Relaxed surfaces of TaNb2O6 (P42/mnm)

Miller indices refer to the conventional cell with roughly a = 5.0 Å, c = 8.9 Å. A slab's termination, or an adsorbate's site, needn't be the most stable one. Unless it was free, the lattice is the bulk crystal's, which may come from another functional.

A (100) slab (20 Nb, 60 O and 10 Ta atoms), relaxed in r2SCAN:
90
Lattice="4.9227 0 0 0 8.8232 0 0 0 39.2201" pbc="T T F"
O 2.171 0 7.426
O 1.803 2.887 7.563
O 1.803 5.936 7.563
Ta 2.421 4.412 8.467
Nb 2.301 1.36 8.797
Nb 2.301 7.463 8.797
O 3.603 2.953 9.384
O 3.603 5.871 9.384
O 3.55 0 9.645
O 1.202 4.412 9.847
O 0.913 1.405 10.091
O 0.913 7.419 10.091
Nb 0.001 3.145 10.977
Nb 0.001 5.678 10.977
Ta 4.582 0 11.316
O 3.851 1.675 11.987
O 3.765 4.412 12.036
O 3.851 7.148 11.987
O 1.164 0 12.467
O 1.436 2.931 12.518
O 1.436 5.893 12.518
Nb 2.457 1.284 13.438
Ta 2.389 4.412 13.402
Nb 2.457 7.54 13.438
O 3.428 2.983 14.472
O 3.428 5.84 14.472
O 3.522 0 14.61
O 1.055 4.412 14.844
O 0.973 1.441 14.958
O 0.973 7.382 14.958
Ta 0 0 15.926
Nb 4.868 3.071 15.888
Nb 4.868 5.753 15.888
O 3.924 1.448 16.947
O 3.924 7.375 16.947
O 3.838 4.412 17.01
O 1.373 0 17.321
O 1.453 2.972 17.382
O 1.453 5.851 17.382
Nb 2.45 1.341 18.391
Ta 2.424 4.412 18.355
Nb 2.45 7.482 18.391
O 3.432 2.975 19.383
O 3.432 5.848 19.383
O 3.518 0 19.476
O 1.057 4.412 19.744
O 0.971 1.437 19.837
O 0.971 7.387 19.837
Nb 4.911 3.07 20.829
Nb 4.911 5.753 20.829
Ta 4.886 0 20.865
O 3.914 1.44 21.838
O 3.914 7.383 21.838
O 3.834 4.412 21.899
O 1.376 0 22.211
O 1.463 2.964 22.273
O 1.463 5.859 22.273
Nb 2.407 1.341 23.333
Ta 2.462 4.412 23.294
Nb 2.407 7.482 23.333
O 3.434 2.97 24.262
O 3.434 5.853 24.262
O 3.517 0 24.376
O 1.061 4.412 24.61
O 0.967 1.428 24.748
O 0.967 7.395 24.748
Ta 4.851 0 25.818
Nb 4.918 3.128 25.782
Nb 4.918 5.695 25.782
O 3.897 1.481 26.702
O 3.897 7.342 26.702
O 3.626 4.412 26.753
O 1.303 0 27.184
O 1.39 2.736 27.233
O 1.39 6.087 27.233
Ta 2.121 4.412 27.904
Nb 2.462 1.266 28.243
Nb 2.462 7.557 28.243
O 3.374 3.007 29.129
O 3.374 5.816 29.129
O 3.663 0 29.373
O 1.089 4.412 29.575
O 1.142 1.459 29.836
O 1.142 7.364 29.836
Nb 4.763 3.052 30.424
Nb 4.763 5.772 30.424
Ta 4.882 0 30.754
O 4.264 1.524 31.657
O 4.264 7.299 31.657
O 4.632 4.412 31.794

A (104) slab (24 Nb, 72 O and 12 Ta atoms), relaxed in r2SCAN:
108
Lattice="4.9227 0 0 0 21.5771 0 0 0 27.7945" pbc="T T F"
O 3.771 1.925 7.23
O 3.348 4.688 7.949
O 3.594 10.526 8.153
Nb 2.472 0.908 8.253
O 3.586 7.63 8.359
Ta 4.364 3.272 8.519
O 1.121 20.945 8.515
O 1.177 2.269 8.796
Nb 2.433 6.32 8.898
O 4.014 13.242 9.087
Nb 4.703 9.316 9.21
O 0.798 4.947 9.328
O 3.825 16.211 9.347
O 3.915 19.055 9.37
Ta 2.938 11.766 9.457
O 1.198 7.891 9.624
O 3.606 0.25 9.763
O 1.201 10.738 9.771
Nb 0.039 14.818 10.013
Ta 0.106 20.435 9.999
O 1.62 13.44 10.083
Nb 2.769 17.671 10.228
O 3.931 3.278 10.395
Nb 2.501 1.885 10.522
O 3.453 5.924 10.607
O 1.3 16.45 10.573
O 3.738 8.857 10.924
O 1.497 19.334 10.884
O 0.983 0.497 11.135
Nb 0.076 4.821 11.24
Ta 2.342 7.54 11.243
O 3.322 11.855 11.37
Nb 4.86 10.462 11.485
O 1.452 3.379 11.682
O 3.772 14.61 11.68
O 3.776 17.457 11.898
Nb 2.183 13.497 11.957
O 4.066 20.339 12.005
O 1.062 6.393 12.157
O 1.374 9.186 12.222
Ta 0.204 15.995 12.337
O 3.388 1.594 12.455
Nb 2.527 18.935 12.615
O 0.859 12.155 12.657
Nb 0.158 0.251 12.863
O 3.847 4.341 12.913
O 3.434 7.305 13.141
O 1.533 14.922 13.264
O 1.21 17.689 13.313
Ta 2.369 3.096 13.455
O 3.898 10.277 13.53
O 1.552 20.616 13.6
Nb 4.74 6.009 13.71
O 0.89 1.777 13.889
O 3.351 13.097 13.905
Nb 2.279 8.865 14.084
O 4.013 15.835 14.194
O 1.437 4.597 14.264
Ta 4.83 11.778 14.339
O 3.672 18.762 14.481
O 3.994 21.529 14.53
O 0.973 7.569 14.654
O 1.386 10.533 14.882
Nb 2.62 14.623 14.932
O 3.321 2.719 15.137
Nb 0.065 17.516 15.179
O 0.926 13.28 15.34
Ta 2.665 20.456 15.457
O 3.836 5.688 15.572
O 3.524 8.481 15.638
Nb 4.644 1.377 15.837
O 1.604 16.112 15.789
O 1.314 18.994 15.896
O 1.31 0.264 16.115
O 3.914 11.495 16.112
Nb 2.398 4.412 16.31
O 0.86 3.019 16.424
Ta 4.803 7.334 16.551
Nb 2.537 10.053 16.555
O 3.444 14.376 16.659
O 1.277 6.017 16.87
O 3.958 17.117 16.911
O 0.992 8.95 17.187
O 3.761 20.001 17.221
Nb 0.039 12.989 17.273
O 1.47 11.596 17.399
Nb 0.308 18.78 17.567
O 4.081 1.434 17.711
Nb 2.5 0.055 17.782
Ta 2.567 16.016 17.795
O 3.662 4.136 18.024
O 1.145 14.624 18.032
O 3.659 6.983 18.17
Ta 0.477 3.108 18.337
O 1.454 17.396 18.424
O 1.364 20.239 18.448
O 3.259 9.926 18.466
Nb 2.242 5.557 18.585
O 1.553 1.632 18.707
Nb 4.894 8.554 18.896
O 3.639 12.605 18.998
Ta 1.902 11.602 19.276
O 3.583 15.506 19.279
O 1.125 7.244 19.436
Nb 0.011 13.966 19.541
O 1.132 4.348 19.642
O 0.887 10.186 19.845
O 1.31 12.949 20.565

A (103) slab (20 Nb, 60 O and 10 Ta atoms), relaxed in r2SCAN:
90
Lattice="4.9227 0 0 0 17.2029 0 0 0 26.5508" pbc="T T F"
O 3.672 0.028 7.586
O 3.904 2.933 7.573
O 3.574 5.714 7.551
O 3.712 8.629 7.586
O 3.48 11.535 7.573
O 3.81 14.315 7.551
Nb 2.577 7.381 8.326
Nb 4.807 15.983 8.326
Nb 2.642 1.706 8.379
Ta 4.68 4.515 8.424
Nb 4.742 10.308 8.379
Ta 2.704 13.116 8.424
O 1.17 0.394 8.797
O 1.395 3.296 8.792
O 1.292 8.995 8.797
O 1.066 11.898 8.792
O 1.017 6.029 8.866
O 1.444 14.631 8.866
O 3.586 1.527 10.118
O 3.891 4.42 10.117
O 3.568 7.215 10.072
O 3.798 10.129 10.118
O 3.493 13.022 10.117
O 3.816 15.816 10.072
Ta 0.053 0.21 10.566
Ta 2.408 8.811 10.566
Nb 2.332 3.023 10.66
Nb 0.13 11.624 10.66
Nb 0.099 6.117 10.927
Nb 2.363 14.719 10.927
O 0.982 1.911 11.477
O 1.503 4.78 11.512
O 1.479 10.512 11.477
O 0.959 13.381 11.512
O 1.111 7.815 11.555
O 1.35 16.417 11.555
O 3.92 0.172 12.461
O 3.399 3.089 12.518
O 3.464 8.774 12.461
O 3.985 11.691 12.518
O 3.89 5.864 12.607
O 3.494 14.466 12.607
Nb 4.895 7.552 13.176
Nb 2.489 16.154 13.176
Ta 2.461 4.675 13.275
Ta 0 13.276 13.275
Nb 0.027 1.798 13.375
Nb 2.434 10.399 13.375
O 1.033 3.486 13.944
O 1.429 12.087 13.944
O 1.524 6.261 14.033
O 0.938 14.862 14.033
O 1.458 0.576 14.09
O 1.003 9.178 14.09
O 3.811 1.535 14.996
O 3.42 4.57 15.039
O 3.573 10.136 14.996
O 3.964 13.172 15.039
O 3.94 7.439 15.074
O 3.444 16.041 15.074
Nb 4.824 3.233 15.623
Nb 2.56 11.834 15.623
Nb 2.591 6.327 15.891
Nb 4.793 14.929 15.891
Ta 2.514 0.539 15.985
Ta 4.87 9.14 15.985
O 1.031 4.93 16.434
O 1.337 7.823 16.432
O 1.43 13.531 16.434
O 1.124 16.424 16.432
O 1.355 2.135 16.478
O 1.107 10.737 16.478
O 3.905 3.321 17.685
O 3.479 11.922 17.685
O 3.631 0.355 17.754
O 3.527 6.054 17.758
O 3.753 8.956 17.754
O 3.857 14.655 17.758
Ta 0.242 4.835 18.127
Ta 2.219 13.437 18.127
Nb 2.346 1.969 18.225
Nb 2.281 7.644 18.172
Nb 0.115 10.57 18.225
Nb 0.181 16.245 18.172
O 1.211 0.721 18.965
O 1.348 3.636 19
O 1.019 6.417 18.978
O 1.251 9.322 18.965
O 1.113 12.238 19
O 1.443 15.018 18.978

A (101) slab (12 Nb, 36 O and 6 Ta atoms), relaxed in r2SCAN:
54
Lattice="4.9227 0 0 0 10.1035 0 0 0 26.6393" pbc="T T F"
O 3.49 1.323 7.551
O 3.894 6.374 7.551
O 0.594 3.901 7.707
O 1.868 8.953 7.707
Nb 4.45 2.38 8.674
Nb 2.934 7.432 8.674
Ta 2.435 0.171 8.844
Ta 0.026 5.223 8.844
O 1.35 1.809 9.107
O 3.415 4.017 9.115
O 1.111 6.861 9.107
O 3.969 9.069 9.115
O 3.81 1.164 10.361
O 1.042 4.554 10.377
O 3.574 6.215 10.361
O 1.42 9.606 10.377
Nb 2.44 2.941 10.56
Nb 0.021 7.993 10.56
Nb 0.085 0.198 11.806
Nb 2.376 5.25 11.806
O 1.092 2.07 11.879
O 1.37 7.122 11.879
O 3.655 3.668 12.002
O 3.729 8.719 12.002
Ta 0 2.908 13.32
O 1.062 4.609 13.27
Ta 2.461 7.96 13.32
O 1.4 9.66 13.27
O 3.861 1.208 13.37
O 3.523 6.26 13.37
O 1.268 2.149 14.638
O 1.194 7.201 14.638
Nb 2.547 0.567 14.833
O 3.831 3.746 14.76
Nb 4.837 5.618 14.833
O 3.553 8.798 14.76
Nb 2.483 2.876 16.079
Nb 4.901 7.927 16.079
O 3.881 1.263 16.262
O 1.113 4.653 16.278
O 3.503 6.314 16.262
O 1.349 9.705 16.278
O 1.508 1.799 17.524
O 3.573 4.007 17.532
O 0.953 6.851 17.524
O 3.811 9.059 17.532
Ta 4.896 0.594 17.796
Ta 2.488 5.646 17.796
Nb 0.472 3.437 17.965
Nb 1.989 8.489 17.965
O 4.329 1.915 18.932
O 3.055 6.967 18.932
O 1.433 4.494 19.088
O 1.029 9.546 19.088
